Relaxed surfaces of Li2HgCl4 (Imma)

Miller indices refer to the conventional cell with roughly a = 7.5 Å, b = 7.8 Å, c = 10.2 Å. A slab's termination, or an adsorbate's site, needn't be the most stable one. Unless it was free, the lattice is the bulk crystal's, which may come from another functional.

A (010) slab (24 Cl, 6 Hg and 12 Li atoms), relaxed in r2SCAN+rVV10 with the first 14 atoms held:
42
Lattice="7.508 0 0 0 10.3403 0 0 0 24.0139" pbc="T T F"
Cl 1.909 0.041 10.958
Cl 5.599 0.041 10.958
Li 1.877 2.585 10.958
Li 5.631 2.585 10.958
Cl 1.845 5.129 10.958
Cl 5.663 5.129 10.958
Li 0 6.633 10.958
Li 3.754 8.877 10.958
Cl 0 2.565 12.748
Cl 3.754 2.605 12.748
Hg 0 0 12.902
Hg 3.754 5.17 12.902
Cl 3.754 7.735 13.056
Cl 0 7.775 13.056
Cl 1.923 5.436 6.992
Cl 5.585 5.436 6.992
Cl 1.831 10.074 6.992
Cl 5.677 10.074 6.992
Li 1.877 7.755 7.549
Li 5.631 7.755 7.549
Li 3.754 0.695 7.76
Li 0 4.475 7.76
Hg 0 0.091 8.86
Hg 3.754 5.079 8.86
Cl 0 7.752 8.98
Cl 3.754 7.759 8.98
Cl 3.754 2.537 9.216
Cl 0 2.633 9.216
Cl 1.761 5.221 14.785
Cl 5.747 5.221 14.785
Li 1.877 7.755 14.825
Li 5.631 7.755 14.825
Cl 1.993 10.289 14.785
Cl 5.515 10.289 14.785
Li 3.754 1.528 14.854
Li 0 3.642 14.854
Hg 0 0.125 16.723
Hg 3.754 5.045 16.723
Cl 3.754 7.409 16.784
Cl 0 8.101 16.784
Cl 0 2.449 17
Cl 3.754 2.721 17

A (121) slab (64 Cl, 16 Hg and 32 Li atoms), relaxed in r2SCAN+rVV10 with the first 42 atoms held:
112
Lattice="12.7785 0 0 3.9559 14.426 0 0 0 27.2393" pbc="T T F"
Cl 1.88 6.786 11.299
Cl 3.858 13.999 11.299
Li 11.367 3.808 11.519
Li 13.345 11.021 11.519
Hg 1.978 0.926 11.982
Hg 8.367 0.926 11.982
Li 2.967 4.532 11.982
Hg 3.956 8.139 11.982
Hg 10.345 8.139 11.982
Li 4.945 11.745 11.982
Li 7.345 5.256 12.446
Li 9.323 12.469 12.446
Cl 4.054 2.278 12.665
Cl 6.032 9.491 12.665
Cl 5.045 5.769 12.774
Cl 11.5 5.81 12.8
Cl 7.023 12.982 12.774
Cl 13.478 13.023 12.8
Cl 10.443 2.112 12.924
Cl 12.421 9.325 12.924
Li 13.54 7.091 13.62
Li 15.518 14.304 13.62
Cl 1.88 4.856 14.315
Cl 3.858 12.069 14.315
Cl 0.823 1.159 14.44
Cl 2.801 8.372 14.44
Cl 7.278 1.199 14.465
Cl 9.256 8.412 14.465
Cl 8.27 4.691 14.574
Cl 10.248 11.904 14.574
Li 4.978 1.712 14.794
Li 6.956 8.925 14.794
Li 9.356 2.436 15.257
Hg 3.956 6.043 15.257
Hg 10.345 6.043 15.257
Li 11.334 9.649 15.257
Hg 5.934 13.256 15.257
Hg 12.323 13.256 15.257
Li 0.956 3.16 15.72
Li 2.934 10.373 15.72
Cl 10.443 0.182 15.94
Cl 12.421 7.395 15.94
Cl 16.115 12.898 7.59
Cl 12.816 1.913 7.712
Li 11.953 4.055 7.708
Cl 7.51 5.446 7.717
Cl 13.795 5.381 7.696
Cl 14.948 8.801 7.739
Cl 9.366 12.677 7.785
Cl 6.402 1.633 8.02
Cl 8.467 8.951 8.038
Hg 3.39 10.69 8.611
Hg 8.18 3.134 8.742
Hg 1.965 3.161 8.733
Li 5.462 5.898 8.692
Li 7.269 12.943 8.679
Hg 10.309 10.369 8.761
Li 11.216 13.817 8.84
Li 9.195 6.792 8.886
Li 11.789 0.142 9.14
Li 13.78 7.327 9.141
Cl 12.399 11.517 9.33
Cl 10.364 4.308 9.357
Cl 9.459 0.67 9.47
Cl 3.113 0.753 9.468
Cl 11.44 7.753 9.494
Cl 4.116 4.144 9.591
Cl 5.127 7.948 9.566
Cl 5.893 11.346 9.619
Li 5.18 1.898 10.307
Li 7.046 9.276 10.273
Cl 8.243 6.934 11.089
Cl 10.224 14.163 11.072
Cl 7.163 3.256 11.239
Cl 13.66 3.325 11.209
Cl 15.607 10.545 11.225
Cl 9.137 10.457 11.253
Cl 11.441 3.643 16.031
Cl 5.16 3.713 16
Cl 13.45 10.849 16.014
Cl 7.142 10.937 15.986
Cl 4.08 0.035 16.151
Cl 6.055 7.232 16.167
Li 7.144 5.07 16.932
Li 9.233 12.119 16.967
Cl 8.207 2.824 17.648
Cl 10.386 10.049 17.62
Cl 11.152 13.446 17.673
Cl 4.84 13.641 17.745
Cl 9.21 6.216 17.771
Cl 2.864 6.299 17.769
Cl 1.959 2.66 17.883
Cl 3.88 9.878 17.91
Li 13.313 6.827 18.1
Li 15.277 14.067 18.099
Li 3.128 0.177 18.353
Li 5.063 7.578 18.399
Li 6.861 1.071 18.547
Hg 4.144 3.834 18.497
Hg 10.358 3.808 18.506
Hg 5.97 11.025 18.478
Li 9.011 8.451 18.56
Hg 12.889 10.705 18.628
Cl 5.921 5.335 19.219
Cl 7.813 12.443 19.201
Cl 4.813 1.523 19.523
Cl 11.306 1.588 19.543
Li 13.149 2.914 19.531
Cl 12.285 5.055 19.527
Cl 6.913 8.717 19.454
Cl 14.11 12.593 19.501
Cl 12.943 8.496 19.649

A (031) slab (40 Cl, 10 Hg and 20 Li atoms), relaxed in r2SCAN+rVV10 with the first 28 atoms held:
70
Lattice="7.508 0 0 -3.754 15.9903 0 0 0 26.9127" pbc="T T F"
Cl -1.909 13.378 11.187
Cl 1.909 13.378 11.187
Cl 3.754 5.4 11.341
Cl 0 5.362 11.351
Li 3.754 11.92 11.553
Hg 0 2.836 11.826
Li 0 9.743 12.098
Cl 0 0.311 12.3
Cl 3.754 0.272 12.31
Cl -1.845 8.284 12.464
Cl 1.845 8.284 12.464
Li 1.877 5.816 13.083
Li 5.631 5.816 13.083
Hg 0 13.811 13.083
Cl 1.909 3.348 13.701
Cl 5.599 3.348 13.701
Cl 3.754 11.322 13.865
Cl 0 11.361 13.856
Li 3.754 1.89 14.067
Hg 3.754 8.796 14.34
Li 3.754 15.703 14.613
Cl 0 6.232 14.824
Cl 3.754 6.271 14.814
Cl -1.909 14.245 14.978
Cl 1.909 14.245 14.978
Hg 0 3.781 15.597
Li -1.877 11.777 15.597
Li 1.877 11.777 15.597
Cl 0 3.357 6.492
Cl -1.824 12.037 7.318
Cl 1.824 12.037 7.318
Hg 0 1.478 7.782
Li 3.754 13.079 7.853
Cl 1.901 7.613 8.546
Cl 5.607 7.613 8.546
Li -1.84 9.993 8.508
Li 1.84 9.993 8.508
Cl 3.754 15.327 8.79
Cl 0 15.431 8.877
Hg 0 12.969 9.022
Li 0 6.638 9.368
Cl 1.837 2.267 9.894
Cl 5.671 2.267 9.894
Cl 3.754 10.375 9.872
Cl 0 10.452 9.912
Li 3.754 3.486 10.042
Hg 3.754 7.785 10.423
Li -1.789 15.829 10.639
Li 1.789 15.829 10.639
Cl -1.802 9.281 16.193
Cl 1.802 9.281 16.193
Cl 0 1.314 16.325
Cl 3.754 1.222 16.369
Li 0 7.796 16.6
Li 3.754 5.717 17.116
Hg 0 14.68 17.107
Cl 0 12.204 17.274
Cl 1.996 4.149 17.417
Cl 5.512 4.149 17.417
Cl 3.754 11.954 17.588
Li 1.819 1.653 17.875
Li 5.689 1.653 17.875
Hg 3.754 9.576 18.07
Li 3.754 14.277 18.484
Cl -1.866 15.468 18.848
Cl 1.866 15.468 18.848
Cl 3.754 7.392 18.948
Cl 0 7.163 18.952
Hg 0 4.851 19.282
Cl 0 2.595 19.916

A (110) slab (32 Cl, 8 Hg and 16 Li atoms), relaxed in r2SCAN+rVV10 with the first 26 atoms held:
56
Lattice="7.4793 0 0 0.6629 14.9438 0 0 0 24.9425" pbc="T T F"
Cl 5.735 1.937 11.014
Cl 6.067 9.409 11.014
Li 3.877 0.131 11.121
Cl 2.102 1.954 11.144
Hg 4.042 3.867 11.121
Cl 5.983 5.78 11.098
Li 4.208 7.603 11.121
Cl 2.433 9.426 11.144
Hg 4.374 11.339 11.121
Cl 6.315 13.252 11.098
Cl 2.349 5.797 11.228
Cl 2.681 13.269 11.228
Li 0.136 2.155 12.471
Li 0.468 9.627 12.471
Cl 3.879 0.106 13.715
Cl 4.21 7.577 13.715
Cl 0.25 0.183 13.798
Cl 4.066 3.946 13.845
Li 2.324 5.8 13.822
Hg 6.063 5.8 13.822
Cl 0.581 7.655 13.798
Cl 4.398 11.418 13.845
Li 2.655 13.272 13.822
Hg 6.395 13.272 13.822
Cl 0.437 4.023 13.928
Cl 0.769 11.495 13.928
Cl 0.984 4.154 8.037
Li 2.998 5.545 8.045
Cl 7.408 0.278 8.203
Cl 0.404 7.662 8.21
Cl 0.517 11.247 8.243
Cl 3.715 0.235 8.441
Cl 4.475 3.807 8.391
Cl 4.351 11.103 8.378
Hg 1.933 1.912 8.45
Cl 4.088 7.567 8.453
Hg 2.311 9.478 8.454
Li 5.581 1.668 8.626
Li 6.254 9.53 8.588
Li 0.814 13.233 9.6
Li 0.392 5.86 9.727
Li 4.128 9.577 15.206
Li 4.022 1.876 15.372
Li 0.292 3.633 16.318
Li 0.994 11.747 16.32
Hg 0.331 0.259 16.515
Cl 2.308 6.061 16.541
Hg 0.509 7.861 16.457
Cl 6.565 13.138 16.514
Cl 2.669 13.399 16.472
Cl 6.237 5.584 16.593
Cl 2.144 2.266 16.723
Cl 6.045 1.981 16.755
Cl 2.264 9.731 16.753
Li 4.426 6.988 16.918
Cl 5.787 8.99 16.898

A (011) slab (16 Cl, 4 Hg and 8 Li atoms), relaxed in r2SCAN+rVV10 with the first 9 atoms held:
28
Lattice="7.4793 0 0 -3.7109 6.4938 0 0 0 26.656" pbc="T T F"
Li 2.655 0.629 11.842
Hg 6.395 0.629 11.842
Li 4.539 3.876 11.842
Cl 4.542 1.705 13.261
Cl -1.081 4.968 13.285
Cl 0.913 1.678 13.371
Cl 2.764 4.869 13.371
Li 0.799 3.876 14.275
Hg -2.774 5.95 14.949
Cl 5.288 1.09 7.047
Cl 1.282 2.526 7.545
Hg 3.613 1.858 8.521
Li -0.37 1.221 8.579
Li 0.791 3.905 9.485
Cl -1.217 2.864 10.199
Cl 0.617 6.124 10.286
Cl -3.015 6.186 10.286
Cl 2.693 2.879 10.586
Li 4.786 1.904 15.59
Cl 2.857 0.809 16.402
Cl 6.567 0.624 16.462
Cl 0.899 3.895 16.656
Cl 4.731 3.986 16.714
Li 0.93 1.696 17.569
Li 2.953 5.165 17.942
Hg -0.523 5.505 18.399
Cl -2.649 6.417 19.259
Cl 1.455 5.238 19.762

A (011) slab (32 Cl, 8 Hg and 16 Li atoms), relaxed in r2SCAN+rVV10 with the first 22 atoms held:
56
Lattice="7.508 0 0 0 12.9378 0 0 0 26.5696" pbc="T T F"
Cl 1.845 0.659 11.756
Cl 5.663 0.659 11.756
Cl 3.754 3.753 11.842
Cl 1.909 7.128 11.756
Cl 5.599 7.128 11.756
Cl 0 10.222 11.842
Cl 0 3.785 11.866
Cl 3.754 10.254 11.866
Li 1.877 2.693 13.285
Li 5.631 2.693 13.285
Hg 0 5.927 13.285
Li 1.877 9.162 13.285
Li 5.631 9.162 13.285
Hg 3.754 12.396 13.285
Cl 0 1.633 14.728
Cl 3.754 1.601 14.704
Cl 0 8.07 14.704
Cl 3.754 8.102 14.728
Cl 1.909 4.726 14.814
Cl 5.599 4.726 14.814
Cl 1.845 11.195 14.814
Cl 5.663 11.195 14.814
Li 5.501 6.684 7.963
Cl 5.622 2.708 8.401
Cl 5.652 8.911 8.411
Cl 6.957 12.074 8.409
Cl 1.369 2.338 8.489
Cl 3.506 5.816 8.613
Cl 2.018 9.396 8.578
Cl 0.012 5.965 8.692
Cl 3.951 12.318 8.752
Hg 1.638 12.338 9.079
Hg 3.401 3.319 9.305
Li 5.719 0.705 9.495
Li 7.349 3.855 9.524
Li 4.018 10.01 9.554
Hg 0.174 8.331 9.921
Li 3.764 6.051 10.866
Li 0.011 12.428 12.591
Li 3.765 5.896 13.978
Li 0.01 12.273 15.704
Hg 3.928 9.993 16.648
Li 3.595 1.53 17.046
Li 0.264 8.314 17.015
Li 1.965 4.681 17.075
Hg 7.155 2.067 17.265
Hg 5.392 5.985 17.49
Cl 0.197 6.006 17.818
Cl 3.766 12.359 17.878
Cl 5.772 8.927 17.992
Cl 7.26 12.508 17.957
Cl 5.123 3.048 18.08
Cl 1.868 2.678 18.169
Cl 3.203 6.25 18.16
Cl 1.898 9.413 18.159
Li 1.747 11.64 18.607

A (010) slab (40 Cl, 10 Hg and 20 Li atoms), relaxed in r2SCAN+rVV10 with the first 28 atoms held:
70
Lattice="7.508 0 0 0 10.3403 0 0 0 31.79" pbc="T T F"
Cl 0 2.565 12.748
Cl 3.754 2.605 12.748
Hg 0 0 12.902
Hg 3.754 5.17 12.902
Cl 3.754 7.735 13.056
Cl 0 7.775 13.056
Li 3.754 1.463 14.846
Li 0 3.707 14.846
Cl 1.845 5.211 14.846
Cl 5.663 5.211 14.846
Li 1.877 7.755 14.846
Li 5.631 7.755 14.846
Cl 1.909 10.3 14.846
Cl 5.599 10.3 14.846
Cl 3.754 7.735 16.636
Cl 0 7.775 16.636
Hg 0 0 16.79
Hg 3.754 5.17 16.79
Cl 0 2.565 16.944
Cl 3.754 2.605 16.944
Cl 1.909 0.041 18.734
Cl 5.599 0.041 18.734
Li 1.877 2.585 18.734
Li 5.631 2.585 18.734
Cl 1.845 5.129 18.734
Cl 5.663 5.129 18.734
Li 0 6.633 18.734
Li 3.754 8.877 18.734
Cl 1.913 5.495 6.978
Cl 5.595 5.495 6.978
Cl 1.841 10.016 6.978
Cl 5.667 10.016 6.978
Li 1.877 7.755 7.705
Li 5.631 7.755 7.705
Li 3.754 0.584 7.852
Li 0 4.586 7.852
Hg 0 0.109 8.762
Hg 3.754 5.061 8.762
Cl 0 7.72 9.123
Cl 3.754 7.79 9.123
Cl 3.754 2.513 9.184
Cl 0 2.657 9.184
Cl 1.843 0.076 10.882
Cl 5.665 0.076 10.882
Cl 1.911 5.094 10.882
Cl 5.597 5.094 10.882
Li 1.877 2.585 10.957
Li 5.631 2.585 10.957
Li 0 6.485 11.104
Li 3.754 9.025 11.104
Cl 0 2.536 20.533
Cl 3.754 2.634 20.533
Hg 3.754 5.178 20.695
Hg 0 10.332 20.695
Cl 3.754 7.718 20.861
Cl 0 7.792 20.861
Li 3.754 1.533 22.639
Li 0 3.637 22.639
Cl 1.753 5.221 22.582
Cl 5.755 5.221 22.582
Li 1.877 7.755 22.642
Li 5.631 7.755 22.642
Cl 2.001 10.29 22.582
Cl 5.507 10.29 22.582
Hg 0 0.131 24.508
Hg 3.754 5.039 24.508
Cl 3.754 7.404 24.58
Cl 0 8.106 24.58
Cl 0 2.456 24.786
Cl 3.754 2.714 24.786
